Relaxed structures from a DFT study of HfCl4 adsorbed on bare C54-TiSi2(001)

They can include metastable forms and reference structures, such as a clean host or a free molecule. Learned potentials proposed many of the starting structures, and made any amorphous part.

A slab (4 Cl, 1 Hf, 64 Si and 32 Ti atoms), relaxed in r2SCAN+rVV10 with the first 48 atoms held:
101
Lattice="12.5473 0 0 -1.763 12.492 0 0 0 27" pbc="T T F"
Si 4.962 0.254 5
Ti 2.242 0.781 5
Si 12.07 1.307 5
Si 9.447 1.816 5
Ti 6.727 2.342 5
Si 4.008 2.869 5
Si 1.384 3.377 5
Ti 11.212 3.904 5
Si 8.493 4.43 5
Si 5.869 4.939 5
Ti 3.15 5.465 5
Si 0.43 5.992 5
Si 10.354 6.5 5
Ti 7.635 7.027 5
Si 4.915 7.553 5
Si 2.292 8.062 5
Ti -0.428 8.588 5
Si 9.4 9.115 5
Si 6.776 9.623 5
Ti 4.057 10.15 5
Si 1.337 10.676 5
Si -1.286 11.184 5
Ti 8.542 11.711 5
Si 5.822 12.238 5
Ti 0 0 7.127
Si 9.828 0.527 7.127
Si 7.204 1.035 7.127
Ti 4.485 1.562 7.127
Si 1.765 2.088 7.127
Si 11.689 2.596 7.127
Ti 8.97 3.123 7.127
Si 6.25 3.65 7.127
Si 3.627 4.158 7.127
Ti 0.907 4.684 7.127
Si 10.735 5.211 7.127
Si 8.112 5.719 7.127
Ti 5.392 6.246 7.127
Si 2.673 6.773 7.127
Si 0.049 7.281 7.127
Ti 9.877 7.808 7.127
Si 7.157 8.334 7.127
Si 4.534 8.842 7.127
Ti 1.815 9.369 7.127
Si -0.905 9.896 7.127
Si 9.019 10.404 7.127
Ti 6.299 10.931 7.127
Si 3.58 11.457 7.127
Si 0.956 11.965 7.127
Si 10.79 8.864 9.236
Ti 8.075 9.372 9.247
Si 9.872 11.439 9.246
Ti 4.521 12.487 9.242
Si 3.548 0.546 9.268
Si 0.909 1.058 9.288
Ti 10.737 1.556 9.303
Si 8.054 2.07 9.259
Si 5.425 2.546 9.281
Ti 2.711 3.12 9.302
Si 0.004 3.62 9.261
Si 9.852 4.201 9.26
Ti 7.171 4.68 9.328
Si 4.487 5.184 9.251
Si 1.829 5.681 9.343
Ti 11.653 6.266 9.286
Si 8.946 6.812 9.331
Si 6.32 7.298 9.26
Si 0.91 8.318 9.29
Si 5.354 9.934 9.293
Si 2.728 10.43 9.256
Ti 0.027 10.943 9.297
Si 7.237 11.925 9.292
Ti 3.619 7.801 9.35
Si 11.247 0.068 11.336
Si 10.233 3.038 11.302
Si -0.356 4.877 11.279
Si 11.14 7.711 11.296
Ti 8.56 0.752 11.393
Si 5.853 1.21 11.441
Si 3.246 1.763 11.373
Si 7.701 3.205 11.385
Ti 5.037 3.869 11.387
Si 6.742 6.18 11.382
Si 4.178 6.278 11.367
Ti 5.804 8.621 11.391
Si 3.077 9.312 11.366
Si 0.517 9.528 11.383
Ti 10.358 10.146 11.398
Si 7.637 10.59 11.438
Si 4.946 11.286 11.449
Ti 2.22 11.734 11.409
Si -0.494 12.358 11.388
Ti 0.387 2.38 11.499
Si 2.256 4.406 11.533
Ti 9.468 5.501 11.536
Ti 1.348 6.985 11.492
Si 8.523 8.18 11.463
Hf 0.725 4.713 13.646
Cl -0.024 2.34 13.915
Cl 10.639 5.403 13.85
Cl 1.113 7.162 13.912
Cl 2.658 4.266 14.971

A slab (4 Cl, 1 Hf, 64 Si and 32 Ti atoms), relaxed in rev-vdW-DF2 with the first 48 atoms held:
101
Lattice="12.6175 0 0 -1.7729 12.5619 0 0 0 27.1512" pbc="T T F"
Si 4.99 0.255 5.028
Ti 2.255 0.785 5.028
Si 12.138 1.314 5.028
Si 9.5 1.826 5.028
Ti 6.765 2.355 5.028
Si 4.03 2.885 5.028
Si 1.392 3.396 5.028
Ti 11.275 3.926 5.028
Si 8.541 4.455 5.028
Si 5.902 4.967 5.028
Ti 3.168 5.496 5.028
Si 0.432 6.026 5.028
Si 10.412 6.536 5.028
Ti 7.678 7.066 5.028
Si 4.942 7.595 5.028
Si 2.305 8.107 5.028
Ti -0.43 8.636 5.028
Si 9.453 9.166 5.028
Si 6.814 9.677 5.028
Ti 4.08 10.207 5.028
Si 1.344 10.736 5.028
Si -1.293 11.247 5.028
Ti 8.59 11.777 5.028
Si 5.855 12.306 5.028
Ti 0 0 7.167
Si 9.883 0.53 7.167
Si 7.244 1.041 7.167
Ti 4.51 1.571 7.167
Si 1.775 2.1 7.167
Si 11.755 2.611 7.167
Ti 9.02 3.141 7.167
Si 6.285 3.67 7.167
Si 3.647 4.181 7.167
Ti 0.912 4.71 7.167
Si 10.795 5.24 7.167
Si 8.157 5.751 7.167
Ti 5.422 6.281 7.167
Si 2.688 6.811 7.167
Si 0.049 7.322 7.167
Ti 9.932 7.852 7.167
Si 7.197 8.381 7.167
Si 4.559 8.892 7.167
Ti 1.825 9.421 7.167
Si -0.91 9.951 7.167
Si 9.069 10.462 7.167
Ti 6.334 10.992 7.167
Si 3.6 11.521 7.167
Si 0.961 12.032 7.167
Si 3.58 0.525 9.312
Si 0.917 1.05 9.319
Ti 10.819 1.582 9.298
Si 8.101 2.099 9.307
Si 5.431 2.607 9.31
Si -0.019 3.681 9.316
Ti 7.202 4.701 9.335
Si 4.493 5.271 9.32
Si 1.836 5.751 9.305
Si 9.04 6.768 9.317
Si 6.327 7.34 9.321
Ti 3.614 7.849 9.322
Si 0.899 8.378 9.299
Ti 8.129 9.439 9.338
Si 2.77 10.432 9.318
Si 7.241 12.055 9.288
Ti 2.722 3.14 9.366
Si 9.942 4.168 9.368
Ti -0.88 6.284 9.363
Si 10.839 8.872 9.395
Si 5.42 9.938 9.352
Ti 0.036 10.992 9.379
Si 9.924 11.543 9.369
Ti 4.523 12.556 9.36
Si 8.645 8.025 11.342
Si 7.749 3.271 11.415
Ti 4.95 3.942 11.416
Si 2.223 4.579 11.437
Si -0.376 4.877 11.434
Si 6.706 6.123 11.378
Ti 1.421 7.077 11.441
Si 0.582 9.521 11.425
Si 7.643 10.913 11.369
Ti 2.3 11.754 11.421
Si -0.555 12.437 11.446
Si 11.236 0.346 11.506
Ti 8.531 0.778 11.45
Si 5.784 1.431 11.452
Si 3.216 1.688 11.46
Ti 0.464 2.38 11.461
Si 10.355 2.828 11.506
Si 4.131 6.518 11.473
Si 3.203 9.207 11.465
Si 5.045 11.156 11.466
Ti 9.454 5.514 11.561
Si 11.291 7.62 11.586
Ti 5.954 8.627 11.6
Ti 10.331 10.19 11.556
Hf 9.763 7.884 13.706
Cl 7.105 8.539 13.902
Cl 9.066 5.49 13.984
Cl 10.08 10.356 13.969
Cl -0.856 7.486 14.965

A slab (4 Cl, 1 Hf, 64 Si and 32 Ti atoms), relaxed in vdW-DF2 with the first 48 atoms held:
101
Lattice="12.8861 0 0 -1.8106 12.8293 0 0 0 27.729" pbc="T T F"
Si 5.096 0.261 5.135
Ti 2.303 0.802 5.135
Si 12.396 1.342 5.135
Si 9.702 1.865 5.135
Ti 6.909 2.405 5.135
Si 4.116 2.946 5.135
Si 1.421 3.468 5.135
Ti 11.515 4.009 5.135
Si 8.722 4.55 5.135
Si 6.028 5.072 5.135
Ti 3.235 5.613 5.135
Si 0.442 6.154 5.135
Si 10.634 6.676 5.135
Ti 7.841 7.217 5.135
Si 5.048 7.757 5.135
Si 2.354 8.28 5.135
Ti -0.44 8.82 5.135
Si 9.654 9.361 5.135
Si 6.959 9.883 5.135
Ti 4.166 10.424 5.135
Si 1.373 10.964 5.135
Si -1.321 11.486 5.135
Ti 8.773 12.027 5.135
Si 5.979 12.568 5.135
Ti 0 0 7.319
Si 10.093 0.541 7.319
Si 7.399 1.063 7.319
Ti 4.606 1.604 7.319
Si 1.813 2.144 7.319
Si 12.005 2.666 7.319
Ti 9.212 3.207 7.319
Si 6.419 3.749 7.319
Si 3.725 4.27 7.319
Ti 0.931 4.811 7.319
Si 11.025 5.352 7.319
Si 8.331 5.873 7.319
Ti 5.538 6.415 7.319
Si 2.745 6.956 7.319
Si 0.05 7.478 7.319
Ti 10.144 8.019 7.319
Si 7.35 8.559 7.319
Si 4.656 9.081 7.319
Ti 1.864 9.622 7.319
Si -0.929 10.163 7.319
Si 9.262 10.685 7.319
Ti 6.469 11.226 7.319
Si 3.677 11.766 7.319
Si 0.982 12.288 7.319
Si 7.385 12.289 9.444
Si 3.794 0.502 9.498
Si 0.844 1.092 9.475
Ti 11.05 1.607 9.532
Si 8.365 2.127 9.476
Si 5.399 2.72 9.497
Si -0.021 3.78 9.467
Ti 7.338 4.814 9.493
Si 4.525 5.438 9.501
Si 1.887 5.822 9.503
Ti -0.905 6.417 9.538
Si 9.251 6.916 9.492
Si 6.448 7.481 9.49
Ti 3.677 8.031 9.523
Si 0.917 8.584 9.47
Ti 8.309 9.636 9.51
Si 5.514 10.185 9.55
Si 2.889 10.624 9.498
Ti 0.056 11.213 9.528
Ti 6.45 0.006 9.612
Ti 2.751 3.205 9.617
Si 10.069 4.258 9.587
Si 11.047 9.034 9.587
Si 10.226 11.776 9.595
Si 2.276 0.682 11.4
Si 6.92 2.547 11.383
Si 6.908 6.253 11.549
Si 8.829 8.175 11.527
Si 7.989 11.254 11.537
Ti 8.817 0.785 11.635
Ti 0.365 2.431 11.632
Ti 4.95 4.14 11.619
Si -0.601 4.842 11.596
Ti 1.381 7.221 11.556
Si 0.477 9.733 11.625
Ti 2.44 11.932 11.626
Si 11.758 0.193 11.704
Si 10.305 3.019 11.704
Si 4.407 6.73 11.716
Ti 6.158 8.81 11.741
Si 3.008 9.381 11.711
Si 1.889 4.698 11.818
Ti 9.637 5.671 11.768
Si 11.534 7.78 11.818
Ti 10.552 10.335 11.779
Si 5.455 11.337 11.779
Si 6.271 0.494 12.545
Si 2.933 2.738 12.549
Hf 9.94 8.023 13.979
Cl 9.175 5.58 14.213
Cl 7.292 8.728 14.212
Cl 10.386 10.521 14.255
Cl -1.051 7.533 15.416

A slab (4 Cl, 1 Hf, 64 Si and 32 Ti atoms), relaxed in optB88-vdW with the first 48 atoms held:
101
Lattice="12.6778 0 0 -1.7814 12.6219 0 0 0 27.2808" pbc="T T F"
Si 5.014 0.257 5.052
Ti 2.265 0.789 5.052
Si 12.195 1.321 5.052
Si 9.545 1.835 5.052
Ti 6.797 2.366 5.052
Si 4.05 2.899 5.052
Si 1.398 3.412 5.052
Ti 11.329 3.945 5.052
Si 8.581 4.476 5.052
Si 5.93 4.99 5.052
Ti 3.183 5.522 5.052
Si 0.434 6.054 5.052
Si 10.462 6.568 5.052
Ti 7.714 7.1 5.052
Si 4.966 7.632 5.052
Si 2.316 8.146 5.052
Ti -0.433 8.677 5.052
Si 9.498 9.21 5.052
Si 6.847 9.723 5.052
Ti 4.099 10.256 5.052
Si 1.351 10.787 5.052
Si -1.299 11.3 5.052
Ti 8.631 11.833 5.052
Si 5.883 12.365 5.052
Ti 0 0 7.201
Si 9.93 0.532 7.201
Si 7.279 1.046 7.201
Ti 4.532 1.578 7.201
Si 1.783 2.11 7.201
Si 11.811 2.623 7.201
Ti 9.063 3.156 7.201
Si 6.315 3.688 7.201
Si 3.665 4.201 7.201
Ti 0.916 4.733 7.201
Si 10.847 5.265 7.201
Si 8.196 5.779 7.201
Ti 5.448 6.311 7.201
Si 2.701 6.843 7.201
Si 0.049 7.357 7.201
Ti 9.98 7.889 7.201
Si 7.231 8.421 7.201
Si 4.581 8.934 7.201
Ti 1.834 9.466 7.201
Si -0.914 9.999 7.201
Si 9.113 10.512 7.201
Ti 6.364 11.045 7.201
Si 3.617 11.576 7.201
Si 0.966 12.089 7.201
Ti 6.328 0 9.334
Si 0.916 1.063 9.348
Si 8.15 2.102 9.339
Ti 2.733 3.151 9.329
Si 0.927 8.401 9.343
Si 7.278 12.105 9.325
Si 3.584 0.577 9.387
Ti 10.871 1.591 9.4
Si 5.469 2.575 9.389
Si -0.024 3.714 9.359
Si 9.972 4.228 9.379
Ti 7.232 4.731 9.395
Si 4.531 5.249 9.352
Si 1.862 5.724 9.364
Ti -0.872 6.308 9.395
Si 9.08 6.817 9.35
Si 6.324 7.395 9.351
Ti 3.628 7.885 9.424
Si 10.905 8.891 9.431
Ti 8.155 9.489 9.374
Si 5.429 10.04 9.42
Si 2.765 10.527 9.352
Ti 0.046 11.034 9.444
Si 9.999 11.557 9.377
Si 6.726 6.231 11.413
Si 8.697 8.093 11.377
Si 7.657 10.953 11.409
Si 11.393 0.139 11.487
Ti 8.646 0.79 11.477
Ti 0.395 2.381 11.488
Si 10.321 3.047 11.499
Si 7.729 3.217 11.458
Ti 5.032 3.915 11.479
Si -0.329 4.929 11.493
Si 4.175 6.391 11.503
Ti 1.479 7.061 11.466
Si 3.182 9.405 11.499
Si 0.604 9.49 11.49
Ti 2.249 11.867 11.477
Si -0.485 12.567 11.486
Si 5.898 1.196 11.572
Si 3.144 1.982 11.591
Si 2.284 4.377 11.56
Ti 9.442 5.565 11.589
Si 11.347 7.6 11.644
Ti 5.958 8.714 11.618
Ti 10.426 10.212 11.577
Si 5.018 11.415 11.578
Hf 9.798 7.919 13.753
Cl 7.15 8.63 13.944
Cl 9.029 5.537 14.017
Cl 10.198 10.383 14.012
Cl -0.924 7.455 15.061

The free adsorbate (4 Cl and 1 Hf atoms), relaxed in optB88-vdW:
5
pbc="F F F"
Hf 0 0 0
Cl -1.561 -0.987 -1.393
Cl 2.087 -0.097 -0.993
Cl -0.579 2.209 0.366
Cl 0.052 -1.125 2.02

A slab (64 Si and 32 Ti atoms), relaxed in rev-vdW-DF2 with the first 48 atoms held:
96
Lattice="12.6175 0 0 -1.7729 12.5619 0 0 0 27.1512" pbc="T T F"
Si 4.99 0.255 5.028
Ti 2.255 0.785 5.028
Si 12.138 1.314 5.028
Si 9.5 1.826 5.028
Ti 6.765 2.355 5.028
Si 4.03 2.885 5.028
Si 1.392 3.396 5.028
Ti 11.275 3.926 5.028
Si 8.541 4.455 5.028
Si 5.902 4.967 5.028
Ti 3.168 5.496 5.028
Si 0.432 6.026 5.028
Si 10.412 6.536 5.028
Ti 7.678 7.066 5.028
Si 4.942 7.595 5.028
Si 2.305 8.107 5.028
Ti -0.43 8.636 5.028
Si 9.453 9.166 5.028
Si 6.814 9.677 5.028
Ti 4.08 10.207 5.028
Si 1.344 10.736 5.028
Si -1.293 11.247 5.028
Ti 8.59 11.777 5.028
Si 5.855 12.306 5.028
Ti 0 0 7.167
Si 9.883 0.53 7.167
Si 7.244 1.041 7.167
Ti 4.51 1.571 7.167
Si 1.775 2.1 7.167
Si 11.755 2.611 7.167
Ti 9.02 3.141 7.167
Si 6.285 3.67 7.167
Si 3.647 4.181 7.167
Ti 0.912 4.71 7.167
Si 10.795 5.24 7.167
Si 8.157 5.751 7.167
Ti 5.422 6.281 7.167
Si 2.688 6.811 7.167
Si 0.049 7.322 7.167
Ti 9.932 7.852 7.167
Si 7.197 8.381 7.167
Si 4.559 8.892 7.167
Ti 1.825 9.421 7.167
Si -0.91 9.951 7.167
Si 9.069 10.462 7.167
Ti 6.334 10.992 7.167
Si 3.6 11.521 7.167
Si 0.961 12.032 7.167
Si 3.601 0.501 9.314
Si 0.945 0.991 9.341
Ti 10.82 1.569 9.299
Si 8.075 2.149 9.341
Si 5.418 2.642 9.315
Si 0.006 3.641 9.316
Si 9.966 4.129 9.341
Ti 7.221 4.711 9.299
Si 4.478 5.289 9.342
Si 1.82 5.781 9.314
Si 9.023 6.783 9.314
Si 6.367 7.271 9.341
Ti 3.624 7.851 9.3
Si 0.88 8.43 9.341
Si 10.841 8.922 9.315
Si 5.426 9.922 9.314
Si 2.768 10.412 9.341
Ti 0.026 10.992 9.3
Si 9.903 11.569 9.341
Si 7.244 12.061 9.314
Ti 6.308 0 9.394
Ti 2.712 3.141 9.392
Ti -0.887 6.28 9.394
Ti 8.134 9.421 9.392
Ti 8.487 0.828 11.444
Ti 0.536 2.312 11.447
Ti 4.888 3.968 11.448
Ti 9.557 5.455 11.442
Ti 1.29 7.108 11.445
Ti 5.957 8.593 11.445
Ti 10.311 10.248 11.448
Ti 2.361 11.736 11.444
Si 11.252 0.372 11.53
Si 5.782 1.513 11.46
Si 3.239 1.629 11.459
Si 10.386 2.768 11.528
Si 7.657 3.516 11.532
Si 2.185 4.653 11.459
Si -0.356 4.769 11.461
Si 6.787 5.906 11.532
Si 4.056 6.654 11.53
Si 11.204 7.793 11.46
Si 8.661 7.911 11.459
Si 3.19 9.049 11.529
Si 0.461 9.797 11.532
Si 7.608 10.932 11.46
Si 5.066 11.051 11.46
Si -0.409 12.188 11.532

A slab (64 Si and 32 Ti atoms), relaxed in vdW-DF2 with the first 48 atoms held:
96
Lattice="12.8861 0 0 -1.8106 12.8293 0 0 0 27.729" pbc="T T F"
Si 5.096 0.261 5.135
Ti 2.303 0.802 5.135
Si 12.396 1.342 5.135
Si 9.702 1.865 5.135
Ti 6.909 2.405 5.135
Si 4.116 2.946 5.135
Si 1.421 3.468 5.135
Ti 11.515 4.009 5.135
Si 8.722 4.55 5.135
Si 6.028 5.072 5.135
Ti 3.235 5.613 5.135
Si 0.442 6.154 5.135
Si 10.634 6.676 5.135
Ti 7.841 7.217 5.135
Si 5.048 7.757 5.135
Si 2.354 8.28 5.135
Ti -0.44 8.82 5.135
Si 9.654 9.361 5.135
Si 6.959 9.883 5.135
Ti 4.166 10.424 5.135
Si 1.373 10.964 5.135
Si -1.321 11.486 5.135
Ti 8.773 12.027 5.135
Si 5.979 12.568 5.135
Ti 0 0 7.319
Si 10.093 0.541 7.319
Si 7.399 1.063 7.319
Ti 4.606 1.604 7.319
Si 1.813 2.144 7.319
Si 12.005 2.666 7.319
Ti 9.212 3.207 7.319
Si 6.419 3.749 7.319
Si 3.725 4.27 7.319
Ti 0.931 4.811 7.319
Si 11.025 5.352 7.319
Si 8.331 5.873 7.319
Ti 5.538 6.415 7.319
Si 2.745 6.956 7.319
Si 0.05 7.478 7.319
Ti 10.144 8.019 7.319
Si 7.35 8.559 7.319
Si 4.656 9.081 7.319
Ti 1.864 9.622 7.319
Si -0.929 10.163 7.319
Si 9.262 10.685 7.319
Ti 6.469 11.226 7.319
Si 3.677 11.766 7.319
Si 0.982 12.288 7.319
Si 3.798 0.498 9.499
Si 0.866 1.075 9.475
Si 8.347 2.131 9.474
Si 5.412 2.711 9.498
Si 0.001 3.748 9.461
Ti 7.379 4.806 9.516
Si 4.513 5.43 9.506
Si 1.911 5.819 9.539
Ti 11.974 6.401 9.531
Si 9.239 6.962 9.479
Si 6.478 7.429 9.494
Si 0.923 8.607 9.493
Si 11.049 9.074 9.479
Ti 8.313 9.636 9.531
Si 5.49 10.218 9.54
Si 2.886 10.608 9.505
Ti 0.024 11.23 9.517
Si 7.399 12.288 9.462
Ti 6.453 0.015 9.627
Ti 11.049 1.603 9.577
Ti 2.759 3.193 9.627
Si 10.093 4.208 9.555
Ti 3.7 8.019 9.564
Si 10.194 11.828 9.554
Si 2.312 0.678 11.396
Si 6.901 2.531 11.393
Ti 8.816 0.799 11.617
Ti 0.396 2.408 11.616
Ti 4.937 4.122 11.628
Si -0.569 4.771 11.611
Ti 9.779 5.689 11.612
Ti 1.204 7.193 11.558
Si 11.44 7.879 11.628
Si 8.844 8.155 11.629
Ti 6.196 8.843 11.559
Ti 10.506 10.346 11.611
Si 7.969 11.265 11.611
Ti 2.466 11.915 11.628
Si 11.809 0.116 11.742
Si 10.288 3.091 11.744
Si 7.074 6.231 11.666
Si 0.324 9.804 11.666
Si 4.641 6.715 11.771
Si 2.757 9.324 11.768
Si 1.897 4.718 11.881
Si 5.501 11.318 11.881
Si 6.287 0.462 12.564
Si 2.925 2.748 12.568
